Relaxed structures: LaNiO6At

One point defect at a time was put into LaNiO6At: O interstitial; La interstitial; F interstitial. The perfect cell has 27 atoms. Its lattice was held, and the atoms relaxed.

LaNiO6At (P312), relaxed in r2SCAN (our DFT code):
{"group": "P312", "cell": {"a": 5.298, "c": 5.19}, "sites": [["At", "1f", "2/3", "1/3", 0.5], ["La", "1a", 0, 0, 0], ["Ni", "1d", "1/3", "2/3", 0.5], ["O", "6l", 0.0391, 0.3836, 0.7116]]}

LaNiO6At (P312), relaxed in PBEsol (VASP):
{"group": "P312", "cell": {"a": 5.278, "c": 5.15}, "sites": [["At", "1f", "2/3", "1/3", 0.5], ["La", "1a", 0, 0, 0], ["Ni", "1d", "1/3", "2/3", 0.5], ["O", "6l", 0.0389, 0.3824, 0.7139]]}

LaNiO6At (P312), relaxed in LDA+U (our DFT code):
{"group": "P312", "cell": {"a": 5.239, "c": 5.099}, "sites": [["At", "1f", "2/3", "1/3", 0.5], ["La", "1a", 0, 0, 0], ["Ni", "1d", "1/3", "2/3", 0.5], ["O", "6l", 0.041, 0.3831, 0.7144]]}

LaNiO6At (P312), relaxed in r2SCAN+rVV10 (our DFT code):
{"group": "P312", "cell": {"a": 5.286, "c": 5.161}, "sites": [["At", "1f", "2/3", "1/3", 0.5], ["La", "1a", 0, 0, 0], ["Ni", "1d", "1/3", "2/3", 0.5], ["O", "6l", 0.0396, 0.384, 0.7128]]}

A neutral O interstitial in LaNiO6At (P312), 27-atom cell, spin-polarized, relaxed in r2SCAN (our DFT code):
{"group": "R32", "cell": {"a": 9.176, "c": 15.571}, "sites": [["At", "3b", 0, 0, 0.5], ["At", "6c", 0, 0, 0.1444], ["La", "9d", 0, 0.3289, 0], ["Ni", "9e", 0, 0.674, 0.5], ["O", "3a", 0, 0, 0], ["O", "18f", 0.0799, 0.5591, 0.7671], ["O", "18f", 0.0807, 0.8604, 0.7697], ["O", "18f", 0.087, 0.867, 0.4281]]}

A neutral O interstitial in LaNiO6At (P312), 27-atom cell, spin-polarized, relaxed in LDA+U (our DFT code) (doubtful):
{"group": "R32", "cell": {"a": 9.075, "c": 15.296}, "sites": [["At", "3a", 0, 0, 0], ["At", "6c", 0, 0, 0.3543], ["La", "9e", 0, 0.3295, 0.5], ["Ni", "9d", 0, 0.674, 0], ["O", "3b", 0, 0, 0.5], ["O", "18f", 0.0794, 0.5581, 0.2664], ["O", "18f", 0.0823, 0.8607, 0.2685], ["O", "18f", 0.0868, 0.8653, 0.9269]]}

A neutral La interstitial in LaNiO6At (P312), 27-atom cell, spin-polarized, relaxed in r2SCAN (our DFT code):
{"group": "R32", "cell": {"a": 9.176, "c": 15.571}, "sites": [["At", "3b", 0, 0, 0.5], ["At", "6c", 0, 0, 0.1968], ["La", "3a", 0, 0, 0], ["La", "9d", 0, 0.3697, 0], ["Ni", "9e", 0, 0.6661, 0.5], ["O", "18f", 0.0641, 0.8482, 0.4229], ["O", "18f", 0.0795, 0.5687, 0.4184], ["O", "18f", 0.0958, 0.2066, 0.1103]]}

A neutral La interstitial in LaNiO6At (P312), 27-atom cell, spin-polarized, relaxed in PBEsol (VASP):
{"group": "R32", "cell": {"a": 9.142, "c": 15.451}, "sites": [["At", "3b", 0, 0, 0.5], ["At", "6c", 0, 0, 0.1972], ["La", "3a", 0, 0, 0], ["La", "9d", 0, 0.3693, 0], ["Ni", "9e", 0, 0.6656, 0.5], ["O", "18f", 0.0651, 0.848, 0.4225], ["O", "18f", 0.0797, 0.5672, 0.4178], ["O", "18f", 0.0997, 0.2087, 0.1093]]}

A neutral La interstitial in LaNiO6At (P312), 27-atom cell, spin-polarized, relaxed in LDA+U (our DFT code):
{"group": "R32", "cell": {"a": 9.075, "c": 15.296}, "sites": [["At", "3a", 0, 0, 0], ["At", "6c", 0, 0, 0.3019], ["La", "3b", 0, 0, 0.5], ["La", "9e", 0, 0.3664, 0.5], ["Ni", "9d", 0, 0.6667, 0], ["O", "18f", 0.0646, 0.8476, 0.9219], ["O", "18f", 0.0774, 0.5675, 0.9177], ["O", "18f", 0.0959, 0.2082, 0.6098]]}

A neutral La interstitial in LaNiO6At (P312), 27-atom cell, spin-polarized, relaxed in r2SCAN+rVV10 (our DFT code):
{"group": "R32", "cell": {"a": 9.156, "c": 15.482}, "sites": [["At", "3a", 0, 0, 0], ["At", "6c", 0, 0, 0.3019], ["La", "3b", 0, 0, 0.5], ["La", "9e", 0, 0.3692, 0.5], ["Ni", "9d", 0, 0.6664, 0], ["O", "18f", 0.0622, 0.8474, 0.922], ["O", "18f", 0.0779, 0.5682, 0.918], ["O", "18f", 0.0949, 0.2066, 0.6113]]}

A neutral F interstitial in LaNiO6At (P312), 27-atom cell, spin-polarized, relaxed in r2SCAN (our DFT code):
{"group": "R32", "cell": {"a": 9.176, "c": 15.571}, "sites": [["At", "3b", 0, 0, 0.5], ["At", "6c", 0, 0, 0.1593], ["F", "3a", 0, 0, 0], ["La", "9d", 0, 0.3222, 0], ["Ni", "9e", 0, 0.6756, 0.5], ["O", "18f", 0.0811, 0.8547, 0.7643], ["O", "18f", 0.0844, 0.5586, 0.7693], ["O", "18f", 0.085, 0.8656, 0.4277]]}

A neutral F interstitial in LaNiO6At (P312), 27-atom cell, spin-polarized, relaxed in PBEsol (VASP):
{"group": "R32", "cell": {"a": 9.142, "c": 15.451}, "sites": [["At", "3b", 0, 0, 0.5], ["At", "6c", 0, 0, 0.1582], ["F", "3a", 0, 0, 0], ["La", "9d", 0, 0.3248, 0], ["Ni", "9e", 0, 0.6753, 0.5], ["O", "18f", 0.0822, 0.8565, 0.764], ["O", "18f", 0.0836, 0.5574, 0.7683], ["O", "18f", 0.0859, 0.8651, 0.4268]]}

A neutral F interstitial in LaNiO6At (P312), 27-atom cell, spin-polarized, relaxed in LDA+U (our DFT code):
{"group": "R32", "cell": {"a": 9.075, "c": 15.296}, "sites": [["At", "3a", 0, 0, 0], ["At", "6c", 0, 0, 0.3416], ["F", "3b", 0, 0, 0.5], ["La", "9e", 0, 0.3251, 0.5], ["Ni", "9d", 0, 0.6751, 0], ["O", "18f", 0.0823, 0.8547, 0.2635], ["O", "18f", 0.083, 0.5574, 0.2683], ["O", "18f", 0.0859, 0.8648, 0.9265]]}

A neutral F interstitial in LaNiO6At (P312), 27-atom cell, spin-polarized, relaxed in r2SCAN+rVV10 (our DFT code):
{"group": "R32", "cell": {"a": 9.156, "c": 15.482}, "sites": [["At", "3a", 0, 0, 0], ["At", "6c", 0, 0, 0.3409], ["F", "3b", 0, 0, 0.5], ["La", "9e", 0, 0.3234, 0.5], ["Ni", "9d", 0, 0.6756, 0], ["O", "18f", 0.0809, 0.8543, 0.2638], ["O", "18f", 0.084, 0.5581, 0.2692], ["O", "18f", 0.0845, 0.8652, 0.9271]]}
